Relaxed point defects in AlTi2Os3 (P-3m1)

Each is one defect in a periodic cell, named by the atoms that it adds and removes. Nearby atoms may have rearranged, and its site needn't be the most stable one. Unless it was free, the lattice is the bulk crystal's, which may come from another functional.

One interstitial H atom (Al6HOs18Ti12), relaxed in r2SCAN with the lattice free:
37
Lattice="-6.506 -3.759 -0.0019 6.506 -3.759 0.0004 0.0019 0.0022 10.5497" pbc="T T T"
Os -4.327 -2.56 0.843
Os 0.006 -2.522 0.904
Os 4.336 -2.523 0.902
Ti -0.073 -5.018 1.693
Ti -2.138 -1.266 1.706
Ti 2.174 -1.261 1.701
H 1.749 -5.281 2.133
Os -2.165 -3.767 2.635
Os 0.002 -0.015 2.635
Os 2.184 -3.707 2.663
Ti -4.318 -2.569 3.635
Ti -0.002 -2.513 3.57
Ti 4.353 -2.515 3.577
Os 0.012 -5.024 4.368
Os -2.165 -1.265 4.361
Os 2.179 -1.275 4.364
Al -2.154 -3.774 5.275
Al 2.178 -3.774 5.285
Al 0.006 -0.015 5.274
Os -4.329 -2.52 6.191
Os 0.009 -2.516 6.184
Os 4.348 -2.516 6.186
Ti 0.006 -5.022 6.983
Ti -2.157 -1.264 6.982
Ti 2.177 -1.268 6.983
Os -2.156 -3.774 7.9
Os 2.178 -3.771 7.902
Os 0.006 -0.015 7.903
Ti -4.328 -2.515 8.81
Ti 0.01 -2.517 8.832
Ti 4.346 -2.519 8.832
Os 0.012 -5.026 9.637
Os -2.162 -1.266 9.638
Os 2.18 -1.258 9.636
Al -2.153 -3.774 10.532
Al 2.177 -3.755 10.522
Al -0.002 -0.017 10.537
